Relaxed structures from a DFT study of these cases:
- an O vacancy with added N near the interface of amorphous SiO2 on amorphous InGaZnO4
- an O vacancy near the interface of amorphous SiO2 on amorphous InGaZnO4

They can include metastable forms and reference structures, such as a clean host or a free molecule. Learned potentials proposed many of the starting structures, and made any amorphous part.

A periodic cell (Ga20In20NO149Si35Zn20, charge +1), relaxed in r2SCAN:
245
Lattice="11 0 0 0 11 0 0 0 26.3236" pbc="T T T"
O 6.844 4.57 0.025
Si 9.257 10.124 0.1
O 7.559 10.013 0.195
O 4.568 10.341 0.347
O 6.655 1.929 0.39
O 9.702 0.591 0.455
Zn 0.481 5.815 0.529
Zn 8.789 2.191 0.617
O 4.587 3.816 0.575
O 1.522 7.52 0.552
Ga 6.216 0.206 0.741
O 2.064 2.592 0.736
In 5.39 5.841 0.927
O 1.889 10.475 0.856
O 9.599 6.051 1.044
O 6.733 7.439 1.157
O 9.953 9.089 1.175
Ga 0.823 8.848 1.892
Zn 2.98 3.952 1.97
In 8.708 7.567 2.024
O 9.04 3.348 2.13
In 1.794 1.121 2.207
O 1.077 4.86 2.217
Zn 4.478 9.543 2.479
O 6.04 10.918 2.529
O 4.313 5.517 2.698
O 2.549 8.567 2.825
Ga 10.649 3.779 2.857
O 5.987 2.969 3.15
O 10.8 7.656 3.191
O 3.438 0.035 3.289
O 0.604 10.344 3.258
O 0.422 2.182 3.379
O 3.136 2.596 3.4
Zn 7.867 2.708 3.482
Zn 3.582 7.116 3.653
Ga 5.583 4.629 3.784
O 8.093 8.58 3.762
Zn 7.431 10.387 3.799
Zn 0.754 6.093 3.856
In 5.014 1.303 3.963
O 7.052 5.764 3.993
O 8.517 0.976 4.129
O 5.008 8.421 4.082
Ga 2.204 9.954 4.149
O 10.238 4.808 4.425
In 10.575 0.719 4.672
Zn 6.624 7.527 4.686
O 2.372 6.3 4.93
In 9.881 8.412 4.954
Ga 2.494 2.253 5.111
O 6.24 10.97 5.311
O 1.671 0.603 5.432
O 4.804 4.717 5.439
O 7.361 3.279 5.5
In 8.32 5.147 5.597
O 2.681 9.14 5.699
O 4.178 1.861 5.864
Zn 5.01 9.426 5.857
O 1.822 3.699 6.032
O 9.788 10.177 5.97
Zn 10.887 3.891 6.09
In 7.866 1.283 6.207
O 10.168 2.107 6.187
Ga 3.118 5.025 6.196
O 8.563 7.195 6.236
O 0.213 7.295 6.177
Ga 1.989 7.633 6.499
Ga 5.669 3.644 6.725
O 6.051 7.856 6.725
O 9.61 4.897 7.305
In 2.175 10.594 7.293
O 3.142 6.478 7.386
O 6.171 2.07 7.538
O 4.335 10.242 7.514
Ga 4.662 1.069 7.635
O 6.759 4.954 7.628
Ga 10.158 6.775 7.626
Ga 7.591 8.202 7.691
O 4.025 4.109 7.764
Zn 10.914 1.911 8.015
Zn 5.192 6.41 7.974
Zn 9.798 10.313 8.012
N 8.414 0.838 8.237
O 1.76 8.68 8.208
O 0.518 0.133 8.375
O 2.964 1.4 8.382
O 9.312 8.312 8.435
O 9.033 2.206 8.536
Ga 8.033 3.91 8.627
Ga 2.734 3.215 8.691
O 0.9 3.403 8.832
O 0.425 6.249 8.878
O 6.981 9.143 9.215
In 2.343 7.042 9.444
O 4.546 7.497 9.462
Ga 7.045 1.075 9.582
In 4.87 9.505 9.585
O 5.252 0.587 9.669
Ga 10.857 4.693 9.687
O 6.982 2.977 9.923
O 8.996 4.87 9.904
Zn 1.059 9.645 9.936
O 3.504 3.087 10.43
O 10.299 10.237 10.502
O 3.001 10.03 10.609
Zn 5.346 3.754 10.654
O 6.186 5.617 10.69
O 3.271 5.72 10.713
In 8.493 9.216 10.738
In 3.223 1.049 10.832
O 7.91 0.533 11.146
O 1.408 8.07 11.165
O 0.596 4.93 11.347
Ga 7.957 5.68 11.283
O 9.949 2.531 11.371
Ga 4.763 6.61 11.35
Ga 10.544 0.789 11.529
Zn 2.457 4.254 11.616
O 8.966 7.18 11.592
O 1.317 1.324 11.778
In 7.962 2.612 11.898
O 4.789 8.366 12.043
O 5.797 2.477 12.233
In 0.288 6.807 12.398
O 7.551 9.226 12.621
Zn 10.845 3.725 12.694
O 7.713 4.546 12.709
In 2.762 8.879 12.736
O 3.676 1.062 12.925
O 4.571 5.567 13.119
O 9.975 10.915 13.128
Zn 7.949 0.081 13.21
Si 5.18 1.466 13.423
O 5.983 0.045 13.493
O 2.359 4.154 13.511
O 2.241 6.856 13.453
Zn 8.55 7.803 13.549
Ga 5.798 9.11 13.493
O 10.303 5.417 13.628
O 10.451 8.325 13.614
O 1.39 10.177 13.788
In 1.812 1.472 13.896
Si 3.107 5.548 13.947
O 8.273 1.915 13.953
In 6.024 4.183 14.001
Si 10.811 9.843 14.04
O 10.911 2.465 14.132
O 6.713 7.781 14.503
O 4.112 9.202 14.482
O 5.238 2.424 14.695
Si 9.488 2.404 14.932
Si 9.796 5.344 15.161
O 9.106 3.91 15.424
O 8.709 6.562 15.376
O 3.438 5.632 15.526
O 6.381 5.301 15.604
O 10.244 10.005 15.555
Si 7.072 6.714 15.691
O 2.251 1.83 15.807
O 0.06 5.546 16.127
Si 4.108 9.628 16.074
O 9.688 1.475 16.228
O 5.385 10.599 16.252
O 2.767 10.377 16.558
O 7.878 10.668 16.626
Si 9.47 10.928 16.641
O 4.399 3.691 17.024
Si 3.616 5.087 17.043
O 4.344 8.369 17.041
Si 2.519 0.916 17.081
O 6.771 7.332 17.15
Si 6.481 0.158 17.29
O 6.323 1.767 17.423
Si 0.579 5.425 17.642
O 2.121 4.936 17.675
Si 4.957 2.497 17.936
Si 5.334 7.435 17.911
O 3.804 1.364 17.977
O 4.512 6.051 18.001
O 1.284 0.971 18.117
O 10.045 10.639 18.115
O 0.464 6.918 18.274
O 10.62 4.422 18.478
O 6.326 10.535 18.781
Si 10.982 0.643 18.981
O 10.09 1.96 19.278
O 5.284 3.086 19.417
O 5.716 8.048 19.37
O 2.483 8.016 19.608
Si 1.015 7.33 19.723
Si 10.355 3.469 19.757
Si 5.752 9.582 19.941
O 4.203 9.885 20.324
O 0.4 10.979 20.384
O 3.101 4.138 20.459
O 0.039 8.374 20.482
O 1.151 5.99 20.608
O 0.66 3.439 20.712
Si 4.67 3.863 20.673
O 9.096 4.002 20.652
O 5.339 5.326 20.916
Si 3.226 8.725 20.868
Si 1.709 4.576 21.122
Si 0.546 9.682 21.312
O 6.561 9.772 21.326
O 3.984 7.573 21.73
O 2.083 9.427 21.771
O 4.877 2.991 22.021
Si 4.999 6.377 22.096
Si 8.77 3.937 22.232
O 7.471 3.028 22.524
O 6.414 7.016 22.508
O 1.867 4.742 22.721
O 10.713 9.895 22.663
O 8.854 8.059 22.845
Si 6.628 10.377 22.841
O 5.97 0.849 22.943
O 8.503 5.417 22.886
Si 6.033 2.45 23.003
O 10.093 3.412 23.002
O 8.214 10.607 23.131
Si 7.846 6.862 23.196
O 4.349 5.537 23.355
Si 9.355 9.509 23.399
Si 2.89 5.064 23.912
O 5.961 9.429 23.96
O 5.711 2.955 24.517
Si 10.51 3.447 24.565
O 0.676 2.356 24.819
O 2.922 3.695 24.796
O 2.372 6.348 24.787
O 7.622 6.88 24.823
O 9.633 9.466 24.991
O 2.924 0.937 25.215
O 10.864 4.938 25.164
O 2.781 9.122 25.151
O 9.081 3.193 25.334
Si 2.174 2.397 25.446
In 8.696 5.272 25.725
In 6.281 8.399 25.652
Si 2.737 7.599 25.756
Si 3.025 10.5 25.998
Si 5.887 3.255 26.09
O 4.303 7.348 26.246

A periodic cell (Ga20In20NO149Si35Zn20, charge +2, net moment 1 μB), relaxed in r2SCAN:
245
Lattice="11 0 0 0 11 0 0 0 26.3236" pbc="T T T"
O 6.886 4.531 0.02
Si 9.348 10.088 0.106
O 7.65 9.955 0.188
O 4.707 10.26 0.211
O 6.729 1.874 0.412
O 9.789 0.541 0.532
Zn 8.857 2.134 0.54
O 1.564 7.445 0.545
O 4.654 3.727 0.601
Zn 0.457 5.772 0.571
Ga 6.297 0.134 0.749
O 2.131 2.482 0.757
In 5.417 5.784 0.94
O 2.034 10.38 0.855
O 9.555 6.015 1.011
O 6.625 7.482 1.176
O 10.034 9.02 1.155
In 8.629 7.588 1.86
Ga 0.928 8.74 1.877
Zn 3.028 3.851 1.96
O 9.11 3.226 2.126
In 1.872 0.991 2.221
O 1.091 4.721 2.197
O 6.093 10.81 2.534
Zn 4.63 9.389 2.639
O 4.313 5.394 2.697
O 2.721 8.453 2.836
Ga 10.724 3.601 2.864
O 10.986 7.495 3.102
O 6.04 2.832 3.214
O 0.723 10.24 3.213
Zn 7.887 2.429 3.31
O 3.512 10.928 3.335
O 0.499 2.036 3.43
O 3.182 2.536 3.462
Zn 3.682 6.986 3.725
O 8.162 8.551 3.655
Ga 5.562 4.5 3.801
Zn 0.842 5.915 3.831
O 7.025 5.624 3.876
Zn 7.436 10.303 3.904
In 5.041 1.196 4.016
Ga 2.276 9.81 4.148
O 8.564 0.877 4.244
O 5.132 8.239 4.246
O 10.375 4.545 4.495
In 10.646 0.587 4.704
Zn 6.819 7.401 4.793
In 9.936 8.145 4.779
O 2.414 6.157 4.952
Ga 2.545 2.204 5.163
In 8.42 4.961 5.32
O 6.176 10.877 5.333
O 1.746 0.556 5.46
O 4.78 4.608 5.469
O 7.257 3.236 5.673
O 2.667 9.015 5.732
O 10.359 9.834 5.837
O 4.262 1.884 5.934
O 8.543 6.974 5.881
Zn 5.046 9.291 5.977
O 0.168 7.01 6.137
O 10.111 1.889 6.331
O 1.875 3.554 6.299
Zn 10.886 3.667 6.295
Ga 3.167 4.983 6.296
In 7.96 1.382 6.358
Ga 1.912 7.487 6.451
Ga 5.642 3.539 6.767
O 6.17 7.882 6.952
N 8.162 10.349 7.053
O 9.408 4.723 7.271
In 2.111 10.498 7.289
O 3.052 6.417 7.451
Ga 10.047 6.501 7.547
Ga 4.563 0.987 7.635
O 4.294 10.165 7.607
O 6.161 1.858 7.709
Zn 10.47 9.414 7.737
O 6.525 4.895 7.804
Ga 7.595 8.649 7.793
O 3.986 3.913 7.89
O 1.446 8.603 8.116
O 2.831 1.263 8.314
Zn 10.389 1.607 8.313
Zn 5.558 6.613 8.35
Ga 2.389 3.044 8.445
O 9.26 8.013 8.358
O 0.377 10.971 8.433
O 8.498 2.174 8.547
Ga 7.977 4.021 8.61
O 0.559 3.183 8.782
O 0.395 6.028 8.788
In 2.253 6.97 9.39
O 6.971 9.332 9.431
O 4.314 7.713 9.49
Ga 6.842 1.498 9.581
O 5.11 0.719 9.833
Zn 4.858 4.154 9.764
Ga 10.795 4.569 9.767
In 4.842 9.646 9.775
O 8.951 4.931 9.924
O 6.635 3.335 10.044
Zn 0.984 9.74 10.067
O 3.151 3.093 10.245
O 6.324 6.301 10.389
O 3.555 5.601 10.528
O 2.858 10.137 10.747
O 10.271 10.396 10.718
In 3.127 1.157 10.865
In 8.434 9.489 10.884
O 7.768 0.832 11.094
Ga 7.954 5.971 11.145
O 1.394 8.045 11.072
O 0.634 5.03 11.337
Ga 4.785 6.817 11.29
O 9.914 2.726 11.393
Zn 2.5 4.331 11.563
O 9.012 7.398 11.612
Ga 10.492 0.982 11.664
In 7.892 2.906 11.848
O 1.254 1.492 11.888
O 4.79 8.58 12.032
In 0.185 6.932 12.352
O 5.758 2.669 12.522
O 7.592 4.855 12.57
In 2.721 9.005 12.732
Zn 10.947 3.858 12.755
O 7.54 9.454 12.76
O 3.625 1.125 12.968
O 4.536 5.852 13.061
O 9.916 0.11 13.266
Zn 7.891 0.329 13.29
O 2.18 7.018 13.44
Si 5.085 1.521 13.512
O 2.385 4.325 13.453
O 10.282 5.533 13.634
Zn 8.521 7.935 13.58
O 10.421 8.463 13.617
Ga 5.765 9.224 13.561
O 5.945 0.175 13.661
In 5.96 4.464 13.846
O 1.34 10.286 13.805
O 8.241 2.17 13.904
Si 3.078 5.731 13.912
In 1.739 1.506 13.962
Si 10.762 9.964 14.09
O 10.904 2.607 14.199
O 6.657 7.822 14.468
O 4.061 9.285 14.508
O 5.122 2.657 14.691
Si 9.446 2.557 14.945
Si 9.79 5.48 15.177
O 8.686 6.69 15.377
O 9.097 4.054 15.467
O 3.467 5.71 15.482
O 6.391 5.347 15.565
O 10.251 10.088 15.62
Si 7.043 6.783 15.678
O 2.403 1.901 15.795
O 0.052 5.686 16.137
Si 4.045 9.675 16.115
O 9.582 1.562 16.198
O 5.328 10.637 16.294
O 2.718 10.443 16.613
O 7.836 10.709 16.6
Si 9.421 0.018 16.657
O 4.413 3.725 16.987
Si 3.615 5.123 16.998
Si 2.513 0.997 17.114
O 6.715 7.396 17.125
O 4.275 8.4 17.054
Si 6.454 0.188 17.306
O 6.285 1.8 17.39
O 2.117 4.933 17.598
Si 0.596 5.488 17.64
Si 5.289 7.478 17.914
O 1.202 1.116 18.04
O 3.774 1.444 18.042
Si 4.952 2.555 17.954
O 4.495 6.076 17.979
O 9.978 10.759 18.138
O 0.569 6.965 18.301
O 10.619 4.498 18.473
O 6.331 10.576 18.797
Si 10.956 0.741 18.983
O 10.056 2.046 19.312
O 5.335 3.165 19.402
O 5.698 8.086 19.361
O 2.571 8.044 19.671
Si 10.354 3.558 19.768
Si 1.1 7.364 19.761
Si 5.787 9.607 19.964
O 0.465 0.032 20.329
O 3.128 4.127 20.428
O 4.261 9.934 20.405
O 0.104 8.42 20.475
O 0.681 3.48 20.681
Si 4.7 3.907 20.676
O 9.131 4.125 20.693
O 1.22 6.024 20.651
O 5.319 5.389 20.913
Si 3.277 8.775 20.944
Si 1.753 4.581 21.12
Si 0.583 9.747 21.289
O 6.657 9.761 21.31
O 4.026 7.63 21.825
O 2.108 9.499 21.793
O 4.936 3.032 22.015
Si 5.024 6.401 22.139
Si 8.819 3.972 22.273
O 7.522 3.05 22.526
O 6.467 6.994 22.523
O 10.703 9.97 22.602
O 1.93 4.664 22.719
Si 6.662 10.376 22.829
O 6.01 0.854 22.869
O 8.903 8.067 22.88
Si 6.085 2.45 22.987
O 10.159 3.417 22.992
O 8.548 5.417 23.032
O 8.23 10.61 23.191
Si 7.877 6.891 23.258
O 4.386 5.523 23.378
Si 9.401 9.533 23.405
Si 2.93 5.014 23.922
O 5.958 9.421 23.911
O 5.771 2.897 24.524
Si 10.57 3.413 24.561
O 0.727 2.317 24.832
O 2.969 3.654 24.827
O 2.36 6.299 24.752
O 7.624 6.933 24.877
O 9.762 9.502 24.979
O 2.834 9.052 25.123
O 2.978 0.877 25.197
O 10.901 4.894 25.186
O 9.118 3.146 25.288
Si 2.231 2.332 25.456
In 8.716 5.24 25.644
In 6.182 8.424 25.643
Si 2.757 7.529 25.727
Si 3.126 10.429 25.96
Si 5.95 3.196 26.097
O 4.314 7.242 26.201

A periodic cell (Ga20In20NO149Si35Zn20, net moment 1 μB), relaxed in r2SCAN:
245
Lattice="11 0 0 0 11 0 0 0 26.3236" pbc="T T T"
Si 9.324 10.093 0.111
O 4.752 10.306 0.063
O 7.631 9.982 0.174
O 9.77 0.565 0.448
O 6.727 1.904 0.407
O 1.551 7.486 0.526
Zn 8.844 2.161 0.616
O 4.647 3.763 0.573
Zn 0.456 5.794 0.594
Ga 6.284 0.168 0.728
O 2.165 2.521 0.734
O 2.093 10.443 0.813
In 5.413 5.81 0.939
O 9.552 6.04 1.003
O 6.657 7.479 1.159
O 10.007 9.049 1.18
In 8.645 7.585 1.926
Ga 0.917 8.733 1.912
Zn 3.003 3.893 1.984
In 1.885 1.018 2.2
O 9.046 3.251 2.188
O 1.065 4.748 2.205
O 6.064 10.799 2.488
O 4.307 5.414 2.683
Zn 4.632 9.392 2.713
O 2.702 8.468 2.838
Ga 10.688 3.631 2.874
O 10.947 7.494 3.101
O 6.006 2.861 3.168
O 0.728 10.26 3.155
O 0.445 2.031 3.335
O 3.506 10.944 3.307
Zn 7.862 2.5 3.477
O 3.141 2.552 3.45
Zn 3.659 7.001 3.742
O 8.168 8.574 3.691
Ga 5.564 4.528 3.793
O 7.03 5.642 3.909
Zn 0.8 5.928 3.912
Zn 7.397 10.311 3.889
In 5.026 1.222 3.995
O 8.559 0.848 4.247
O 5.135 8.216 4.244
Ga 2.253 9.858 4.154
O 10.36 4.553 4.507
In 10.648 0.621 4.675
In 9.962 8.197 4.818
O 2.42 6.152 4.942
Zn 6.828 7.415 4.868
Ga 2.566 2.23 5.184
O 6.104 10.881 5.254
O 1.768 0.574 5.398
In 8.403 4.968 5.396
O 4.782 4.61 5.458
O 7.295 3.174 5.583
O 2.665 9.023 5.708
O 10.591 9.852 5.806
O 4.277 1.924 5.919
O 8.584 6.988 5.868
Zn 5.029 9.31 5.97
O 0.203 7.006 6.115
O 10.147 1.895 6.316
O 1.881 3.584 6.281
Zn 10.89 3.687 6.327
Ga 3.171 5.002 6.291
In 7.957 1.299 6.375
Ga 1.911 7.538 6.517
Ga 5.637 3.518 6.74
O 6.183 7.897 6.932
O 9.462 4.78 7.293
In 2.012 10.494 7.258
O 3.066 6.421 7.443
N 8.225 10.451 7.356
Ga 10.043 6.612 7.537
Ga 4.523 0.972 7.647
O 6.143 1.846 7.634
O 4.257 10.151 7.581
O 6.604 4.912 7.666
Zn 10.056 9.834 7.707
Ga 7.532 8.753 7.849
O 4.013 3.93 7.911
O 2.767 1.281 8.19
O 1.578 8.618 8.176
Zn 10.387 1.665 8.341
Zn 5.614 6.585 8.339
O 9.23 8.069 8.332
O 0.362 0.005 8.489
O 8.507 2.229 8.467
Ga 2.413 3.046 8.459
Ga 7.978 4.039 8.609
O 0.578 3.243 8.767
O 0.411 6.122 8.78
Ga 6.804 1.495 9.442
In 2.302 6.972 9.406
O 4.366 7.638 9.503
O 6.869 9.136 9.553
O 5.037 0.722 9.704
Ga 10.796 4.661 9.683
In 4.778 9.619 9.733
Zn 4.853 4.126 9.849
O 6.638 3.322 9.942
O 8.962 4.91 9.933
Zn 0.954 9.662 9.999
O 3.148 3.046 10.254
O 6.287 6.11 10.432
O 3.491 5.57 10.588
O 2.861 10.124 10.744
O 10.324 10.335 10.85
O 7.69 0.706 10.854
In 8.379 9.62 10.887
In 3.164 1.133 10.976
O 1.398 8.011 11.093
Ga 7.935 5.855 11.217
O 0.55 4.979 11.342
Ga 4.79 6.741 11.326
O 9.789 2.536 11.418
Zn 2.381 4.276 11.539
O 8.973 7.31 11.659
Ga 10.588 0.907 11.812
In 7.76 2.675 11.82
O 1.288 1.603 11.962
O 4.774 8.509 12.045
O 5.729 2.511 12.353
In 0.15 6.917 12.353
Zn 10.587 3.847 12.629
O 7.624 4.658 12.591
In 2.709 8.942 12.73
O 7.581 9.48 12.808
O 3.62 1.116 13.059
O 4.579 5.73 13.084
O 9.936 0.07 13.397
O 2.197 6.876 13.396
Si 5.124 1.543 13.541
O 2.465 4.176 13.469
Zn 8.518 7.906 13.547
Ga 5.766 9.208 13.528
O 10.241 5.514 13.65
O 5.945 0.139 13.665
Zn 7.923 0.216 13.684
O 10.411 8.405 13.69
O 1.377 10.175 13.756
In 5.97 4.232 13.899
Si 3.125 5.633 13.903
In 1.91 2.032 13.986
O 8.226 2.109 14.002
Si 10.84 9.902 14.137
O 10.866 2.693 14.152
O 6.659 7.772 14.404
O 4.086 9.223 14.511
O 5.113 2.544 14.785
Si 9.468 2.556 14.975
Si 9.762 5.463 15.194
O 8.662 6.66 15.419
O 9.087 4.036 15.531
O 6.361 5.315 15.539
O 3.427 5.657 15.493
Si 7.009 6.745 15.628
O 10.366 10.042 15.697
O 2.123 2.034 15.964
O 0.043 5.686 16.137
Si 4.056 9.7 16.08
O 9.713 1.557 16.218
O 5.381 10.602 16.281
O 2.743 10.528 16.5
O 7.897 10.763 16.485
Si 9.501 0.014 16.653
Si 3.598 5.125 17.019
O 6.654 7.422 17.049
Si 2.477 1.016 17.133
O 4.404 3.749 17.069
O 4.216 8.466 17.099
Si 6.512 0.191 17.25
O 6.321 1.792 17.397
O 2.1 4.956 17.637
Si 0.583 5.514 17.637
Si 4.97 2.533 17.939
Si 5.26 7.511 17.879
O 3.795 1.423 18.006
O 4.459 6.12 17.975
O 1.27 0.956 18.208
O 9.937 10.765 18.18
O 0.562 7.002 18.286
O 10.597 4.548 18.494
O 6.453 10.546 18.737
Si 10.928 0.719 19.043
O 10.075 2.073 19.293
O 5.731 8.086 19.33
O 5.36 3.094 19.418
O 2.596 8.108 19.611
Si 1.147 7.388 19.727
Si 10.348 3.582 19.767
Si 5.859 9.612 19.907
O 4.332 9.968 20.34
O 3.129 4.028 20.429
O 0.296 0.042 20.454
O 0.158 8.408 20.5
O 1.331 6.036 20.582
O 0.663 3.517 20.693
Si 4.709 3.856 20.666
O 9.121 4.124 20.704
O 5.279 5.364 20.872
Si 3.327 8.826 20.874
Si 1.781 4.583 21.097
Si 0.607 9.734 21.332
O 6.718 9.775 21.259
O 2.174 9.576 21.724
O 4.051 7.658 21.753
O 4.959 3.013 22.024
Si 5.024 6.409 22.079
Si 8.825 3.969 22.287
O 6.486 6.969 22.431
O 7.539 3.035 22.535
O 1.936 4.718 22.694
O 10.817 9.84 22.715
Si 6.742 10.365 22.788
O 6.066 0.834 22.875
O 8.907 8.043 22.86
Si 6.105 2.433 22.998
O 10.159 3.423 23.016
O 8.541 5.411 23.036
O 8.321 10.607 23.112
Si 7.858 6.887 23.236
O 4.387 5.565 23.34
Si 9.433 9.485 23.419
O 6.075 9.367 23.848
Si 2.934 5.062 23.901
O 5.775 2.893 24.52
Si 10.572 3.44 24.588
O 2.372 6.347 24.731
O 0.743 2.354 24.83
O 2.977 3.698 24.793
O 7.581 6.931 24.845
O 9.71 9.438 25.002
O 2.994 0.927 25.134
O 2.834 9.087 25.086
O 10.909 4.932 25.181
O 9.138 3.172 25.34
Si 2.252 2.375 25.439
In 8.71 5.273 25.646
Si 2.755 7.577 25.719
In 6.188 8.461 25.652
Si 3.151 10.479 25.905
Si 5.949 3.221 26.094
O 4.309 7.287 26.202
O 6.881 4.559 26.319

A periodic cell (Ga20In20NO149Si35Zn20, charge +1), relaxed in r2SCAN:
245
Lattice="11 0 0 0 11 0 0 0 26.3236" pbc="T T T"
O 6.876 4.51 0
O 7.595 9.933 0.222
Si 9.294 10.048 0.155
O 4.663 10.253 0.214
O 6.695 1.86 0.41
O 9.727 0.515 0.523
Zn 8.824 2.131 0.606
O 4.633 3.734 0.577
Zn 0.411 5.695 0.576
O 1.505 7.394 0.573
O 2.146 2.58 0.713
Ga 6.25 0.131 0.756
In 5.391 5.768 0.912
O 9.51 5.991 0.924
O 2 10.459 0.919
O 6.619 7.431 1.163
O 9.976 8.994 1.228
In 8.599 7.475 1.927
Zn 2.993 3.923 1.987
Ga 0.783 8.553 1.984
In 1.964 1.109 2.179
O 9.032 3.239 2.177
O 1.047 4.688 2.22
O 6.007 10.814 2.532
O 4.287 5.404 2.686
Zn 4.559 9.4 2.672
Ga 10.681 3.556 2.867
O 2.549 8.444 2.874
O 10.79 7.284 3.063
O 5.964 2.845 3.184
O 0.394 1.897 3.257
Zn 7.825 2.498 3.444
O 3.407 10.917 3.35
O 3.094 2.545 3.472
O 0.391 9.86 3.632
Zn 3.618 6.99 3.724
O 8.11 8.543 3.664
Ga 5.555 4.524 3.79
O 7.025 5.64 3.905
Zn 0.777 5.85 3.934
Zn 7.383 10.296 3.883
In 5.013 1.187 4.022
O 8.515 0.86 4.207
O 5.079 8.219 4.194
Ga 2.17 9.815 4.196
O 10.376 4.468 4.518
In 10.571 0.611 4.697
In 9.948 8.269 4.729
Zn 6.805 7.413 4.84
O 2.397 6.13 4.959
Ga 2.531 2.17 5.213
O 6.124 10.864 5.296
O 1.664 0.527 5.447
In 8.42 4.96 5.37
O 4.789 4.582 5.46
O 7.304 3.172 5.59
O 2.72 9.032 5.745
O 4.231 1.841 5.913
O 8.642 6.981 5.863
Zn 5.011 9.299 5.956
O 9.814 9.96 6.019
O 0.204 7.202 6.075
O 10.135 1.895 6.307
O 1.894 3.561 6.293
Ga 3.191 4.979 6.309
In 7.955 1.258 6.367
Zn 10.909 3.659 6.362
Ga 1.95 7.525 6.496
Ga 5.701 3.554 6.751
O 6.246 7.927 6.867
N 8.678 10.315 6.986
O 9.484 4.765 7.265
In 2.115 10.497 7.322
O 3.088 6.425 7.438
Ga 10.061 6.592 7.454
O 6.179 1.843 7.617
Ga 7.69 8.791 7.645
O 4.296 10.164 7.603
Ga 4.557 0.992 7.657
O 6.651 4.943 7.663
O 4.041 3.913 7.892
Zn 10.313 9.565 8.119
O 2.812 1.292 8.227
O 1.515 8.63 8.159
Zn 10.384 1.625 8.318
Zn 5.731 6.657 8.36
O 9.243 7.977 8.387
O 0.437 0.029 8.488
O 8.513 2.2 8.466
Ga 2.419 3.05 8.463
Ga 8.015 4.038 8.601
O 0.578 3.231 8.745
O 0.465 6.099 8.681
O 6.991 9.404 9.294
In 2.33 6.999 9.391
Ga 6.837 1.513 9.475
O 4.408 7.691 9.472
O 5.077 0.758 9.72
Ga 10.832 4.679 9.653
In 4.869 9.652 9.728
Zn 4.865 4.136 9.822
O 6.659 3.356 9.922
O 8.999 4.929 9.909
Zn 1.071 9.758 10.145
O 3.161 3.082 10.247
O 6.361 6.238 10.393
O 3.554 5.602 10.555
In 8.386 9.638 10.838
O 2.932 10.161 10.761
O 10.335 10.381 10.777
O 7.729 0.749 10.903
In 3.22 1.177 10.997
O 1.453 8.032 11.085
Ga 7.991 5.905 11.185
O 0.593 5.028 11.303
Ga 4.836 6.771 11.319
O 9.825 2.595 11.389
Zn 2.426 4.33 11.531
O 9.022 7.365 11.62
Ga 10.599 0.956 11.778
In 7.795 2.744 11.825
O 1.317 1.605 11.945
O 4.825 8.542 12.028
O 5.755 2.545 12.34
In 0.188 6.949 12.35
Zn 10.649 3.884 12.614
O 7.628 4.727 12.56
O 7.589 9.492 12.742
In 2.764 8.959 12.767
O 3.654 1.156 13.073
O 4.601 5.762 13.066
O 9.956 0.088 13.338
O 2.225 6.903 13.393
Si 5.165 1.582 13.543
O 2.484 4.204 13.452
Zn 8.544 7.942 13.526
Ga 5.8 9.245 13.533
Zn 7.95 0.255 13.578
O 10.267 5.544 13.628
O 5.981 0.17 13.656
O 10.435 8.436 13.663
O 1.398 10.204 13.732
In 6 4.276 13.902
Si 3.151 5.655 13.9
In 1.926 2.04 13.988
O 8.255 2.14 13.961
O 10.888 2.71 14.128
Si 10.858 9.935 14.111
O 6.708 7.833 14.411
O 4.117 9.251 14.508
O 5.167 2.582 14.784
Si 9.487 2.58 14.953
Si 9.787 5.49 15.178
O 8.694 6.693 15.407
O 9.1 4.064 15.494
O 6.384 5.37 15.529
O 3.456 5.668 15.484
Si 7.044 6.794 15.634
O 10.364 10.079 15.658
O 2.128 2.048 15.965
O 0.067 5.696 16.123
Si 4.077 9.723 16.087
O 9.714 1.579 16.193
O 5.401 10.621 16.287
O 2.757 10.548 16.49
O 7.909 10.773 16.518
Si 9.51 0.037 16.643
Si 3.616 5.141 17.018
Si 2.49 1.032 17.137
O 4.42 3.763 17.065
O 6.677 7.458 17.056
O 4.23 8.478 17.09
Si 6.525 0.205 17.274
O 6.339 1.808 17.409
O 2.115 4.982 17.629
Si 0.594 5.53 17.632
Si 4.986 2.55 17.942
Si 5.276 7.531 17.88
O 3.813 1.436 17.999
O 4.483 6.135 17.967
O 1.296 0.972 18.225
O 9.976 10.775 18.156
O 0.556 7.017 18.281
O 10.604 4.558 18.48
O 6.444 10.565 18.763
Si 10.943 0.729 19.043
O 10.079 2.081 19.276
O 5.725 8.101 19.336
O 5.364 3.11 19.424
O 2.579 8.134 19.615
Si 1.134 7.404 19.726
Si 10.341 3.591 19.751
Si 5.846 9.622 19.927
O 3.112 4.023 20.414
O 4.319 9.981 20.358
O 0.28 0.048 20.462
O 0.139 8.412 20.511
O 1.329 6.046 20.57
O 0.646 3.531 20.691
Si 4.691 3.862 20.666
O 9.106 4.126 20.687
O 5.248 5.373 20.878
Si 3.305 8.843 20.885
Si 1.771 4.591 21.083
Si 0.581 9.74 21.344
O 6.696 9.758 21.292
O 2.149 9.584 21.742
O 4.029 7.672 21.763
O 4.932 3.02 22.027
Si 5.001 6.421 22.081
Si 8.807 3.952 22.266
O 6.472 6.977 22.42
O 7.514 3.029 22.52
O 1.929 4.728 22.681
O 10.78 9.846 22.727
Si 6.702 10.354 22.817
O 6.038 0.828 22.868
O 8.896 8.026 22.89
Si 6.082 2.426 22.986
O 10.135 3.388 22.994
O 8.523 5.389 23.045
Si 7.835 6.872 23.231
O 8.277 10.579 23.175
O 4.375 5.583 23.355
Si 9.411 9.472 23.451
Si 2.922 5.056 23.893
O 6.002 9.388 23.895
O 5.759 2.872 24.518
Si 10.557 3.38 24.561
O 0.739 2.304 24.805
O 2.975 3.672 24.761
O 2.344 6.319 24.752
O 7.532 6.897 24.837
O 9.691 9.414 25.04
O 2.972 0.893 25.214
O 10.898 4.867 25.158
O 2.741 9.069 25.192
O 9.125 3.104 25.317
Si 2.242 2.366 25.422
In 8.681 5.214 25.571
In 6.167 8.415 25.655
Si 2.704 7.532 25.765
Si 3.074 10.452 26.005
Si 5.933 3.183 26.09
O 4.265 7.264 26.237
